Relaxed surfaces of Ba3Ti3O8 (C2/m)

Miller indices refer to the conventional cell with roughly a = 10.1 Å, b = 5.7 Å, c = 7.0 Å, beta = 91.7°. A slab's termination, or an adsorbate's site, needn't be the most stable one. Unless it was free, the lattice is the bulk crystal's, which may come from another functional.

A (001) slab (12 Ba, 32 O and 12 Ti atoms, net moment 7.4 μB), relaxed in r2SCAN:
56
Lattice="5.6321 0 0 0 9.9811 0 0 0 29.7146" pbc="T T F"
O 2.504 8.85 7.634
O 5.61 2.47 7.661
Ba 0.004 0.01 7.809
Ti 5.554 3.147 9.292
Ti 2.707 8.313 9.305
O 2.713 6.605 10.042
O 4.209 9.1 9.998
O 1.327 4.04 10.078
O 4.126 4.034 10.05
O 1.294 9.108 10.142
O 5.55 1.556 10.231
Ba 2.734 1.611 10.326
Ba 5.532 6.472 10.281
Ti 2.725 4.896 11.291
Ti 5.532 9.888 11.473
O 4.092 0.661 12.518
O 2.721 3.196 12.459
O 1.284 5.692 12.478
O 4.131 5.687 12.458
O 5.519 8.192 12.466
O 1.32 0.678 12.559
Ba 5.536 3.215 12.609
Ba 2.709 8.155 12.63
Ti 2.709 1.645 13.608
Ti 5.533 6.613 13.582
O 4.13 2.276 14.85
Ba 2.715 4.801 14.805
O 1.314 2.299 14.865
O 1.312 7.292 14.857
O 4.128 7.264 14.858
Ba 5.531 9.755 14.909
Ti 5.525 2.93 16.106
Ti 2.717 7.943 16.133
Ba 2.72 1.36 17.105
Ba 5.525 6.401 17.085
O 1.276 3.914 17.197
O 4.136 3.896 17.156
O 2.702 6.364 17.248
O 4.1 8.864 17.236
O 5.537 1.379 17.256
O 1.315 8.869 17.256
Ti 2.716 4.668 18.242
Ti 5.542 9.66 18.423
Ba 5.55 2.964 19.389
Ba 2.716 8.084 19.433
O 2.734 3.019 19.484
O 4.143 0.535 19.636
O 4.11 5.448 19.572
O 1.31 0.541 19.664
O 1.393 5.456 19.716
O 5.529 7.951 19.672
Ti 2.738 1.428 20.423
Ti 5.523 6.243 20.409
Ba 2.82 4.565 21.905
O 2.794 2.105 22.053
O 5.321 5.706 22.081

A (001) slab (6 Ba, 16 O and 6 Ti atoms, net moment 3.9 μB), relaxed in r2SCAN with the first 9 atoms held:
28
Lattice="5.6321 0 0 -2.8161 4.9906 0 0 0 28.4316" pbc="T T F"
O 2.816 3.192 12.503
O 1.43 0.68 12.578
O 4.202 0.68 12.578
Ba 0 3.209 12.553
Ti 2.816 1.645 13.574
O 1.408 2.287 14.857
O 4.224 2.287 14.857
Ba 2.816 4.783 14.857
Ti 0 2.93 16.14
Ba 2.816 4.64 7.906
O -1.346 2.552 8.028
O 1.346 2.552 8.028
Ti 0 2.964 9.128
Ba 2.816 1.551 10.174
O -1.406 4.188 10.178
O 1.406 4.188 10.178
O 0 1.568 10.33
Ti 2.816 4.858 11.343
Ba 2.816 1.378 17.067
O -1.388 3.875 17.224
O 1.388 3.875 17.224
O 0 1.367 17.26
Ti 2.816 4.663 18.338
Ba 0 3.031 19.457
O 1.392 0.499 19.628
O 4.241 0.499 19.628
O 2.816 2.997 19.588
Ti 2.816 1.344 20.313

A (100) slab (9 Ba, 24 O and 9 Ti atoms, net moment 5.8 μB), relaxed in r2SCAN with the first 16 atoms held:
42
Lattice="5.6321 0 0 0 6.9604 0 0 0 30.765" pbc="T T F"
O 1.386 4.804 12.888
O 4.246 4.804 12.888
Ba 2.816 0.149 13.708
Ti 2.816 3.629 13.708
O 1.386 2.454 14.527
O 4.246 2.454 14.527
Ba 0 4.853 15.35
O 2.816 4.804 15.368
Ti 0 1.487 15.522
O 1.408 0.224 16.202
O 4.224 0.224 16.202
Ti 2.816 5.921 16.882
O 0 2.603 17.036
Ba 2.816 2.554 17.054
O 1.43 4.953 17.877
O 4.202 4.953 17.877
O 5.631 4.542 7.644
Ba 0.002 6.921 8.69
Ti 0 3.424 8.966
O 1.443 2.321 9.391
O 4.189 2.322 9.392
O 0.001 4.654 10.362
Ti 2.816 1.307 10.456
Ba 2.816 4.71 10.506
O 1.411 0.09 11.11
O 4.224 0.091 11.111
O 2.816 2.45 11.98
Ti 0 5.848 11.963
Ba 0 2.403 12.152
Ba 0 0.327 18.621
Ti 0 3.765 18.678
O 1.426 2.59 19.546
O 4.207 2.59 19.546
Ba 2.816 5.005 20.26
O 0.001 4.944 20.396
Ti 2.816 1.722 20.62
O 1.452 0.371 21.207
O 4.183 0.372 21.207
Ti 0.001 6.279 21.683
O 2.816 2.875 21.944
Ba 0 2.894 22.205
O 0.001 5.306 23.106

A (201) slab (18 Ba, 48 O and 18 Ti atoms, net moment 12 μB), relaxed in r2SCAN with the first 34 atoms held:
84
Lattice="9.13 0 0 3.4743 10.715 0 0 0 27.7935" pbc="T T F"
O 8.144 1.8 11.898
Ti 4.447 4.479 11.898
O 9.012 4.479 11.898
O 9.881 7.158 11.898
Ti 6.184 9.836 11.898
O 10.749 9.836 11.898
Ba 5.429 1.2 12.539
Ba 7.166 6.558 12.539
O 6.269 3.888 12.582
O 8.006 9.246 12.582
O 2.684 0.633 13.243
O 3.539 3.27 13.243
Ti 7.966 3.338 13.18
O 4.421 5.991 13.243
O 5.276 8.628 13.243
Ti 9.703 8.695 13.18
Ba 0 0 13.897
Ba 1.737 5.358 13.897
Ti 2.901 2.02 14.613
O 7.328 2.088 14.55
O 8.183 4.724 14.55
Ti 4.639 7.377 14.613
O 9.065 7.445 14.55
O 9.921 10.082 14.55
O 4.598 1.469 15.212
O 6.335 6.827 15.212
Ba 5.438 4.157 15.255
Ba 7.176 9.515 15.255
O 1.855 0.879 15.896
Ti 6.42 0.879 15.896
O 2.724 3.557 15.896
O 3.592 6.236 15.896
Ti 8.157 6.236 15.896
O 4.461 8.915 15.896
O 3.69 1.77 8.012
Ti 2.846 7.966 8.236
O 4.565 7.397 8.32
Ba 3.275 4.539 8.563
Ba 5.206 10.502 8.558
O 10.88 6.848 9.113
O 11.769 9.516 9.107
O 9.127 1.414 9.344
O 10.026 4.249 9.336
Ti 6.238 6.833 9.445
Ti 4.608 1.482 9.49
Ba 7.549 3.512 9.708
O 6.349 0.896 9.752
O 8.009 6.295 9.828
Ba 9.079 8.866 9.944
O 5.331 5.58 10.408
O 6.261 8.451 10.361
O 3.594 0.304 10.46
O 4.458 3.016 10.464
Ti 8.274 0.368 10.557
Ti 9.936 5.591 10.553
O 2.647 5.092 11.204
O 4.347 10.411 11.2
Ba 1.701 2.423 11.311
Ba 3.472 7.758 11.373
Ba 10.87 8.315 16.421
Ba 9.166 2.935 16.482
O 8.221 0.266 16.589
O 9.994 5.662 16.594
Ti 2.594 4.99 17.237
Ti 4.406 10.482 17.241
O 6.41 2.343 17.329
O 7.274 5.054 17.334
O 8.081 7.622 17.432
O 9.011 10.495 17.388
Ba 5.262 7.207 17.85
O 4.519 4.461 18.041
O 6.333 9.779 17.965
Ba 3.319 1.846 18.084
Ti 6.259 3.876 18.303
Ti 8.103 9.238 18.349
O 0.842 1.109 18.458
O 1.741 3.944 18.45
O 2.572 6.558 18.687
O 3.462 9.225 18.681
Ba 7.593 0.819 19.229
Ba 9.136 5.57 19.236
O 9.778 8.679 19.473
Ti 11.496 8.107 19.558
O 7.177 3.587 19.782

A (010) slab (12 Ba, 32 O and 12 Ti atoms, net moment 4 μB), relaxed in r2SCAN:
56
Lattice="6.9604 0 0 0.298 9.9767 0 0 0 27.1082" pbc="T T F"
Ba 5.245 6.343 7.832
O 2.752 5.593 7.979
O 5.099 9.012 7.983
O 6.504 3.93 8.256
O 4.528 1.653 9.138
O 0.243 7.065 9.145
Ba 2.225 3.267 9.156
Ti 1.988 6.677 9.177
Ti 4.092 9.742 9.207
O 2.721 8.364 9.302
Ba 0.377 9.708 9.26
Ti 5.661 3.074 9.527
O 4.628 4.209 10.532
O 6.948 2.451 10.69
O 2.192 0.808 10.799
O 2.256 5.834 10.775
O 5.048 9.282 10.815
Ti 1.339 1.735 12.124
O 2.37 3.347 12.095
Ti 3.542 5.02 12.078
Ba 7.048 5.023 12.104
O 4.815 6.663 12.083
Ba 4.609 1.602 12.177
Ba 2.545 8.348 12.164
Ti 5.806 8.237 12.285
O 7.169 7.499 13.433
O 4.784 4.199 13.486
O 2.463 5.804 13.544
O 2.314 0.816 13.565
O 4.933 9.187 13.622
O 7.02 2.511 13.675
Ti 5.657 3.248 14.823
Ba 2.396 3.36 14.944
Ba 4.758 6.591 14.931
Ti 3.393 0.032 15.03
Ba 6.899 0.035 15.005
O 4.666 1.675 15.025
Ti 1.488 6.723 14.984
O 2.519 8.335 15.013
O 2.107 0.845 16.333
O 4.899 4.294 16.294
O 2.341 5.797 16.309
O 7.097 7.439 16.419
O 4.777 9.197 16.577
Ti 5.81 8.062 17.581
O 2.572 3.376 17.806
Ba 0.228 4.72 17.848
Ti 1.839 1.688 17.931
Ti 3.943 4.753 17.901
O 0.094 2.077 17.963
O 4.677 6.641 17.97
Ba 2.374 8.255 17.952
O 6.653 8.918 18.853
O 2.603 0.605 19.129
O 4.95 4.023 19.126
Ba 5.096 1.355 19.276

A (10-1) slab (12 Ba, 32 O and 12 Ti atoms, net moment 3.9 μB), relaxed in r2SCAN with the first 21 atoms held:
56
Lattice="5.6321 0 0 0 11.9967 0 0 0 27.3768" pbc="T T F"
O 1.408 1.833 11.719
O 4.224 1.833 11.719
O 2.816 9.136 12.171
Ba 0 9.178 12.202
Ti 2.816 3.1 12.392
O 1.43 4.464 12.644
O 4.202 4.464 12.644
Ti 0 5.798 13.166
Ba 2.816 11.797 13.166
O 1.43 7.132 13.688
O 4.202 7.132 13.688
Ti 2.816 8.496 13.941
Ba 0 2.418 14.131
O 2.816 2.461 14.162
O 1.408 9.764 14.613
O 4.224 9.764 14.613
O 0 5.07 15.065
Ba 2.816 5.113 15.096
Ti 0 11.031 15.286
O 1.386 0.399 15.539
O 4.246 0.399 15.539
Ti 2.816 4.993 8.503
Ba 0 10.504 8.464
O 2.816 10.676 8.51
O 1.32 5.939 8.761
O 4.312 5.939 8.761
O 0 1.148 9.306
Ba 2.816 1.155 9.404
Ti 0 7.198 9.537
O 1.355 8.56 9.739
O 4.277 8.56 9.739
O 2.816 3.801 9.857
Ti 2.816 9.829 10.11
Ba 0 3.845 10.345
O 1.364 11.2 10.808
O 4.268 11.2 10.808
Ti 0 0.561 11.021
O 0 6.532 11.236
Ba 2.816 6.526 11.328
Ba 0 7.686 15.988
Ti 2.816 1.709 16.151
O 1.388 3.084 16.619
O 4.244 3.084 16.619
Ti 0 4.471 16.849
Ba 2.816 10.424 17.027
O 0.001 10.363 17.079
O 1.446 5.71 17.501
O 4.187 5.709 17.501
O 2.816 1.071 17.881
Ti 2.816 7.026 17.982
Ba 0 0.955 18.087
O 1.496 8.404 18.39
O 4.137 8.405 18.388
Ti 0 9.417 18.743
Ba 2.816 3.752 18.766
O 0 10.838 19.717

A (112) slab (12 Ba, 32 O and 12 Ti atoms, net moment 7.8 μB), relaxed in r2SCAN with the first 24 atoms held:
56
Lattice="5.7303 0 0 -0.3756 12.1102 0 0 0 26.5841" pbc="T T F"
O 1.292 4.662 11.152
O 4.153 4.727 11.197
Ba 0 0 11.639
O 2.865 0 11.639
Ti 2.677 6.055 11.639
O 1.202 7.383 12.081
O 4.063 7.448 12.126
O -0.07 2.686 12.539
Ti -0.146 8.62 12.521
Ba 2.754 2.698 12.56
O 1.106 10.103 13.048
Ba -0.168 5.397 13.536
O 2.657 5.409 13.557
Ti 2.357 11.585 13.575
O 4.254 0.647 13.97
O 1.385 0.713 14.015
Ti 5.64 2.04 14.457
Ba 2.587 8.095 14.457
O 5.452 8.095 14.457
O 1.295 3.433 14.944
O 4.164 3.368 14.899
Ti 2.817 4.605 15.339
O 2.516 10.782 15.357
Ba 5.341 10.794 15.378
Ba 0.007 1.409 7.972
O 2.671 1.529 8.084
Ti 2.654 7.824 8.089
O 4.168 8.771 8.22
O 1.15 8.788 8.357
O 0.016 3.859 8.883
Ba 2.731 3.975 8.872
Ti -0.254 10.057 8.98
O 1.043 11.494 9.246
O 4.036 11.451 9.166
O 2.684 6.695 9.539
Ti 2.971 0.515 9.571
Ba -0.181 6.671 9.738
O 4.282 1.994 10.217
Ti 5.488 3.467 10.734
O 5.42 9.419 10.696
Ba 2.592 9.518 10.793
O 4.028 6.146 15.857
O 5.611 1.345 16.362
Ba 2.759 1.443 16.401
Ti 5.307 7.58 16.496
O 1.2 8.748 16.856
O 3.936 8.778 16.917
Ti 2.432 10.219 17.135
O 2.568 4.264 17.183
Ba 5.586 3.962 17.408
O 1.054 11.501 17.682
O 3.756 11.485 17.816
O -0.048 6.546 17.944
Ti 5.646 0.437 18.02
Ba 2.57 6.708 18.117
O -0.05 1.837 19.024

A (112) slab (24 Ba, 64 O and 24 Ti atoms, net moment 12 μB), relaxed in r2SCAN:
112
Lattice="11.4605 0 0 -0.3756 12.1102 0 0 0 27.0719" pbc="T T F"
O 11.31 2.297 7.541
Ba 2.589 9.477 8.428
Ba 8.335 9.476 8.42
Ti 5.612 3.904 8.511
O 5.267 9.622 8.528
Ti -0.111 3.677 8.59
O 10.984 9.687 8.585
O 7.145 4.826 8.656
O 1.406 4.725 8.791
O 4.106 4.847 8.809
O 9.841 4.746 8.904
Ba 11.397 0.197 9.138
O 2.626 11.922 9.34
O 8.315 11.922 9.333
Ba 5.331 12.095 9.333
Ti 2.665 6.036 9.505
Ti 8.486 6.026 9.474
O 1.255 7.429 9.634
O 6.989 7.453 9.648
O 9.718 7.483 9.689
O 3.986 7.516 9.751
O 5.65 2.689 9.855
Ti -0.171 8.646 10.032
Ti 5.56 8.616 10.006
Ba 2.783 2.703 10.23
Ba 8.493 2.707 10.226
O -0.077 2.762 10.219
O 1.186 10.062 10.722
O 6.825 10.087 10.71
O 2.664 5.442 11.21
O 8.38 5.437 11.2
Ti 2.33 11.572 11.152
Ti 8.104 11.591 11.157
Ba -0.17 5.455 11.266
Ba 5.553 5.485 11.277
O 1.386 0.719 11.588
O 4.287 0.681 11.59
O 7.106 0.72 11.6
O 9.982 0.656 11.588
O 5.465 8.069 12.134
O 11.149 8.097 12.09
Ba 2.568 8.151 12.138
Ba 8.277 8.154 12.118
Ti 5.626 2.008 12.203
Ti 11.352 2.035 12.169
O 4.184 3.366 12.493
O 7.016 3.419 12.519
O 9.886 3.366 12.539
O 1.325 3.434 12.611
Ba 5.344 10.798 13.033
Ba 11.082 10.821 13.023
Ti 2.815 4.565 13.122
Ti 8.538 4.595 13.088
O 2.512 10.813 13.063
O 8.231 10.79 13.062
O 4.084 6.078 13.547
O 9.782 6.098 13.525
Ti 11.051 7.611 13.95
Ba 2.784 1.355 14.049
O 5.635 1.386 14.01
Ba 8.523 1.377 14.039
O 11.355 1.363 14.009
Ti 5.328 7.581 13.983
O 1.081 8.742 14.46
O 3.98 8.81 14.533
O 6.85 8.757 14.553
O 9.682 8.81 14.579
Ba 11.298 4.025 14.934
O 8.401 4.107 14.938
Ti 2.514 10.141 14.903
Ti 8.24 10.168 14.869
Ba 5.589 4.022 14.953
O 2.717 4.079 14.981
O 1.02 11.457 15.484
O 3.884 11.52 15.483
O 6.761 11.456 15.472
O 9.579 11.495 15.482
Ba 2.576 6.721 15.806
Ba 8.313 6.691 15.795
Ti 0.076 0.604 15.92
Ti 5.762 0.585 15.915
O 5.486 6.739 15.872
O 11.203 6.734 15.862
O 1.22 2.114 16.35
O 7.042 2.089 16.362
Ba 5.373 9.469 16.846
Ba 11.084 9.473 16.842
O 2.483 9.414 16.853
Ti 2.577 3.53 17.04
Ti 8.306 3.56 17.066
O 8.217 9.487 17.217
O 9.88 4.66 17.321
O 1.151 4.747 17.437
O 4.148 4.693 17.382
O 6.878 4.723 17.424
Ti 5.38 6.15 17.597
Ti 11.202 6.14 17.567
Ba 8.535 0.08 17.739
O 5.551 0.254 17.739
O 11.241 0.253 17.731
Ba 2.469 11.979 17.934
O 4.026 7.43 18.167
O 9.761 7.329 18.263
O 1 7.451 18.281
O 6.722 7.35 18.416
O 2.882 2.489 18.487
O 8.599 2.554 18.544
Ti 2.517 8.499 18.482
Ba 11.277 2.699 18.644
Ti 8.255 8.272 18.561
Ba 5.531 2.7 18.652
O 2.556 9.879 19.531
